Relaxed structures: P63/mmc Cd(0001) on R-3m Bi2Te3(0001)

9 cells of Cd(0001) on 4 of Bi2Te3(0001), with [2-1-10] along [1-210]; the film is strained by −1.8% and −1.8% in the plane and +4.0% along its normal. The learned potential PET-MAD placed the film on the substrate, for up to three pairs of terminations. DFT then relaxed up to 6 Å on each side of the interface, with the rest of the substrate held and the rest of the film rigid, and the same atoms of each slab alone.

The interface (Bi24Cd45Te36), relaxed in r2SCAN+rVV10:
105
Lattice="8.7864 0 0 -4.3932 7.6092 0 0 0 57.6" pbc="T T F"
Te 0.007 0.005 7.144
Te 4.4 0.005 7.144
Te -2.189 3.81 7.144
Te 2.204 3.81 7.144
Bi 2.203 1.273 8.851
Bi 6.597 1.273 8.851
Bi 0.007 5.078 8.851
Bi 4.4 5.078 8.851
Te 0.003 2.54 10.915
Te 4.397 2.54 10.915
Te -2.193 6.345 10.915
Te 2.2 6.345 10.915
Bi 0 0 12.951
Bi 4.393 0 12.951
Bi -2.197 3.805 12.951
Bi 2.197 3.805 12.951
Te 2.197 1.268 14.67
Te 6.59 1.268 14.67
Te 0 5.073 14.67
Te 4.393 5.073 14.67
Te 0 2.536 17.683
Te 4.393 2.536 17.683
Te -2.197 6.341 17.683
Te 2.197 6.341 17.683
Bi 0 0 19.402
Bi 4.393 0 19.402
Bi -2.197 3.805 19.402
Bi 2.197 3.805 19.402
Te 2.197 1.268 21.44
Te 6.59 1.268 21.44
Te 0 5.073 21.44
Te 4.393 5.073 21.44
Bi 0 2.536 23.478
Bi 4.393 2.536 23.478
Bi -2.197 6.341 23.478
Bi 2.197 6.341 23.478
Te 0 0 25.197
Te 4.393 0 25.197
Te -2.197 3.805 25.197
Te 2.197 3.805 25.197
Te 2.197 1.268 28.21
Te 6.59 1.268 28.21
Te 0 5.073 28.21
Te 4.393 5.073 28.21
Bi 0 2.536 29.929
Bi 4.393 2.536 29.929
Bi -2.197 6.341 29.929
Bi 2.197 6.341 29.929
Te -0.003 0.004 31.986
Te 4.385 0.002 31.993
Te -2.199 3.808 31.991
Te 2.188 3.806 31.993
Bi 2.178 1.265 33.997
Bi 6.599 1.265 34.006
Bi -0.006 5.075 34.039
Bi 4.389 5.09 34.005
Te 4.384 2.545 35.707
Te -0.016 2.543 35.778
Te -2.212 6.343 35.777
Te 2.189 6.349 35.785
Cd 4.572 2.7 38.827
Cd -1.285 2.7 38.901
Cd -2.749 5.233 38.886
Cd 3.113 0.164 38.973
Cd 6.036 0.165 38.966
Cd 1.65 2.698 38.994
Cd 3.114 5.232 38.956
Cd 0.182 0.16 39.06
Cd 0.179 5.233 39.071
Cd 6.044 3.54 41.747
Cd 1.655 1.007 41.804
Cd 4.583 1.011 41.777
Cd 7.505 1.011 41.795
Cd 0.185 3.537 41.779
Cd 3.125 3.539 41.775
Cd -1.281 6.078 41.787
Cd 1.659 6.08 41.762
Cd 4.585 6.072 41.796
Cd 0.19 0.158 44.535
Cd 3.119 0.158 44.535
Cd 6.048 0.158 44.535
Cd -1.274 2.695 44.535
Cd 1.655 2.695 44.535
Cd 4.584 2.695 44.535
Cd -2.738 5.231 44.535
Cd 0.19 5.231 44.535
Cd 3.119 5.231 44.535
Cd 1.654 1.002 47.398
Cd 4.583 1.002 47.398
Cd 7.512 1.002 47.398
Cd 0.19 3.538 47.398
Cd 3.119 3.538 47.398
Cd 6.048 3.538 47.398
Cd -1.275 6.074 47.398
Cd 1.654 6.074 47.398
Cd 4.583 6.074 47.398
Cd 0.188 0.157 50.287
Cd 3.117 0.157 50.287
Cd 6.046 0.157 50.287
Cd -1.276 2.693 50.287
Cd 1.653 2.693 50.287
Cd 4.581 2.693 50.287
Cd -2.741 5.23 50.287
Cd 0.188 5.23 50.287
Cd 3.117 5.23 50.287

The strained slab of P63/mmc Cd(0001) alone (Cd45), relaxed in r2SCAN+rVV10:
45
Lattice="8.7864 0 0 -4.3932 7.6092 0 0 0 25.6" pbc="T T F"
Cd 0.193 0.166 7.247
Cd 4.586 2.702 7.246
Cd 0.193 5.238 7.247
Cd 3.122 0.166 7.25
Cd 6.051 0.166 7.254
Cd -1.271 2.703 7.252
Cd 1.657 2.703 7.254
Cd -2.736 5.239 7.258
Cd 3.122 5.239 7.254
Cd 1.66 1.011 10.03
Cd 4.589 1.012 10.032
Cd 7.518 1.012 10.031
Cd 0.196 3.548 10.037
Cd 3.125 3.548 10.034
Cd 6.053 3.548 10.033
Cd -1.268 6.085 10.029
Cd 1.66 6.084 10.029
Cd 4.589 6.085 10.033
Cd 0.198 0.164 12.795
Cd 3.127 0.164 12.795
Cd 6.056 0.164 12.795
Cd -1.266 2.7 12.795
Cd 1.663 2.7 12.795
Cd 4.592 2.7 12.795
Cd -2.73 5.237 12.795
Cd 0.198 5.237 12.795
Cd 3.127 5.237 12.795
Cd 1.662 1.007 15.657
Cd 4.591 1.007 15.657
Cd 7.52 1.007 15.657
Cd 0.198 3.544 15.657
Cd 3.127 3.544 15.657
Cd 6.055 3.544 15.657
Cd -1.267 6.08 15.657
Cd 1.662 6.08 15.657
Cd 4.591 6.08 15.657
Cd 0.196 0.163 18.546
Cd 3.125 0.163 18.546
Cd 6.054 0.163 18.546
Cd -1.268 2.699 18.546
Cd 1.661 2.699 18.546
Cd 4.589 2.699 18.546
Cd -2.733 5.236 18.546
Cd 0.196 5.236 18.546
Cd 3.125 5.236 18.546
